Relaxed surfaces of MnNi3Mg3O8 (C2/m)

Miller indices refer to the conventional cell with roughly a = 8.4 Å, b = 8.4 Å, c = 5.9 Å, beta = 135.0°. A slab's termination, or an adsorbate's site, needn't be the most stable one. Unless it was free, the lattice is the bulk crystal's, which may come from another functional.

A (010) slab (9 Mg, 3 Mn, 9 Ni and 24 O atoms, net moment 3 μB), relaxed in r2SCAN+U with the first 15 atoms held:
45
Lattice="5.8932 0 0 -0.0057 5.9113 0 0 0 24.9317" pbc="T T F"
O 2.948 2.964 11.333
O 2.952 0.007 11.501
Ni 1.476 1.486 11.511
Mg 4.423 1.486 11.511
O 0 2.966 11.521
Mg 1.473 4.442 11.511
Ni 4.42 4.442 11.511
O 0.004 0.009 11.689
Mn 0.006 0.011 13.598
Ni 2.952 0.011 13.598
O 1.352 1.363 13.599
O 4.557 1.367 13.598
Mg 0.003 2.967 13.598
O 1.342 4.566 13.598
O 4.547 4.571 13.597
O 0.001 0.001 7.083
O 2.949 0.004 7.37
Ni 1.418 1.419 7.399
Mg 4.485 1.427 7.389
O 0.002 2.957 7.356
Mg 1.408 4.491 7.388
Ni 4.476 4.497 7.403
O 2.947 2.959 7.47
Mg 2.951 0.005 9.425
O 1.603 1.611 9.429
O 4.287 1.608 9.437
Ni 0 2.962 9.427
Mn 2.946 2.961 9.41
O 1.607 4.315 9.436
O 4.291 4.312 9.436
O 0.007 0.014 15.505
O 2.952 0.016 15.689
Ni 1.473 1.482 15.694
Mg 4.445 1.468 15.693
O 0.007 2.967 15.671
Mg 1.458 4.471 15.692
Ni 4.427 4.455 15.695
O 2.951 2.97 15.813
Mn 2.954 2.974 17.647
Mg 2.956 0.018 17.788
O 1.629 1.652 17.753
O 4.269 1.654 17.756
Ni 0.006 2.976 17.752
O 1.637 4.294 17.756
O 4.28 4.299 17.759

A (100) slab (12 Mg, 4 Mn, 12 Ni and 32 O atoms, net moment 4 μB), relaxed in r2SCAN+U:
60
Lattice="5.9113 0 0 0.0113 8.346 0 0 0 26.1064" pbc="T T F"
O 1.387 0.141 7.268
O 4.543 8.24 7.28
Ni 1.396 1.986 7.412
Mg 4.518 6.373 7.385
Mn 0.002 0.001 8.519
Mg 2.977 0.059 8.53
O 2.855 2.225 8.638
O 3.053 6.063 8.596
O 0.01 1.939 8.691
O 0.012 6.41 8.663
Ni 2.936 4.145 8.82
O 4.551 0.022 9.938
O 1.399 8.328 9.932
Mg 1.497 6.277 10.022
Ni 4.442 2.08 10.054
Ni 4.464 6.279 10.119
Mg 1.469 2.027 10.186
O 1.589 4.174 10.272
O 4.326 4.153 10.256
Ni 0.011 8.338 11.529
O 5.91 2.092 11.598
O 2.963 2.266 11.59
Mg 0.01 4.175 11.601
Mn 2.963 4.173 11.615
O 2.972 6.074 11.57
O 0.017 6.25 11.58
O 1.617 4.174 12.947
O 4.321 4.17 12.937
Mg 4.436 2.081 13.049
Ni 1.496 6.263 13.03
Ni 1.478 2.091 13.077
Mg 4.451 6.254 13.058
O 1.352 0.003 13.159
O 4.57 8.343 13.17
Mg 2.959 0.001 14.506
O 0.003 1.898 14.536
O 2.955 2.075 14.523
O 2.981 6.263 14.514
O 0.013 6.434 14.517
Mn 0.017 8.342 14.491
Ni 2.971 4.161 14.577
O 1.391 8.344 15.832
Mg 1.506 6.198 15.922
O 4.566 8.318 15.851
Ni 4.425 2.103 15.988
Mg 1.484 2.099 16.086
Ni 4.441 6.246 16.052
O 1.583 4.153 16.174
O 4.333 4.191 16.166
Ni 0.039 8.321 17.283
O 2.967 2.231 17.444
O 2.96 6.103 17.422
O 5.838 1.893 17.513
O 0.119 6.408 17.469
Mn 2.975 4.175 17.584
Mg 5.912 4.212 17.577
Mg 4.369 2.197 18.725
Ni 1.559 6.146 18.693
O 4.355 4.065 18.822
O 1.584 4.301 18.847

A (20-1) slab (9 Mg, 3 Mn, 9 Ni and 24 O atoms, net moment 3 μB), relaxed in r2SCAN+U with the first 15 atoms held:
45
Lattice="5.9019 0 0 0.0036 5.9047 0 0 0 24.9348" pbc="T T F"
O 2.956 2.959 11.332
O 2.948 0.016 11.509
Mg 1.479 1.483 11.51
Ni 4.43 1.483 11.51
O 0.01 2.95 11.51
Ni 1.481 4.435 11.51
Ni 4.432 4.435 11.51
O 0.002 0.007 11.688
Mn 0 0 13.595
Mg 2.951 0 13.595
O 1.349 1.349 13.588
O 4.553 1.35 13.595
Mg 0.002 2.952 13.595
O 1.352 4.555 13.596
O 4.556 4.556 13.603
O 0.014 0.026 7.095
O 2.962 0.012 7.368
Ni 1.427 1.443 7.392
Ni 4.493 1.437 7.399
O 0.004 2.977 7.367
Ni 1.428 4.503 7.397
Mg 4.495 4.507 7.372
O 2.96 2.97 7.475
Mg 2.958 0.012 9.428
O 1.61 1.619 9.437
O 4.306 1.617 9.436
Mg 0.004 2.967 9.429
Mn 2.958 2.967 9.407
O 1.61 4.314 9.431
O 4.305 4.313 9.428
O 0.005 5.9 15.504
Ni 1.464 1.46 15.684
Ni 4.434 1.463 15.692
O 5.898 2.954 15.673
Ni 1.468 4.432 15.692
Mg 4.45 4.445 15.697
O 2.957 5.892 15.674
O 2.952 2.948 15.809
Mn 2.95 2.938 17.642
O 1.626 1.615 17.765
O 4.272 1.609 17.763
Mg 0.002 2.923 17.759
O 1.625 4.259 17.758
O 4.267 4.256 17.75
Mg 2.935 5.895 17.759

A (001) slab (9 Mg, 3 Mn, 9 Ni and 24 O atoms, net moment 3 μB), relaxed in r2SCAN+U with the first 15 atoms held:
45
Lattice="5.8962 0 0 -0.002 5.9047 0 0 0 24.9389" pbc="T T F"
Ni 2.956 0.01 11.336
O 1.608 1.612 11.336
O 4.303 1.612 11.336
Ni 0.007 2.963 11.336
Mn 2.955 2.963 11.336
O 1.606 4.313 11.336
O 4.302 4.314 11.336
O 2.964 2.973 13.244
O 2.967 0.008 13.421
Ni 1.485 1.492 13.424
Mg 4.433 1.492 13.424
O 0.003 2.975 13.426
Mg 1.484 4.444 13.424
Mg 4.432 4.444 13.424
O 0.006 0.011 13.603
O 1.315 1.319 7.181
O 4.576 1.317 7.18
Ni 5.89 2.952 7.162
O 1.313 4.584 7.18
O 4.571 4.579 7.183
Ni 2.945 5.899 7.164
Mn 5.895 0 7.274
O 0.009 0.011 9.115
Mg 1.492 1.497 9.233
Mg 4.41 1.502 9.239
O 0.01 2.952 9.248
Mg 1.496 4.42 9.239
Ni 4.418 4.428 9.241
O 2.946 0.014 9.254
O 2.946 2.954 9.431
Mn 0.016 0.021 15.524
Ni 2.964 0.022 15.515
O 1.36 1.37 15.497
O 4.567 1.37 15.497
Ni 0.017 2.973 15.513
O 1.36 4.579 15.498
O 4.567 4.577 15.511
O 0.025 0.033 17.474
Mg 1.552 1.563 17.531
Mg 4.388 1.568 17.533
Mg 1.555 4.401 17.534
Ni 4.38 4.398 17.543
O 2.962 0.033 17.586
O 0.024 2.974 17.582
O 2.966 2.979 17.845
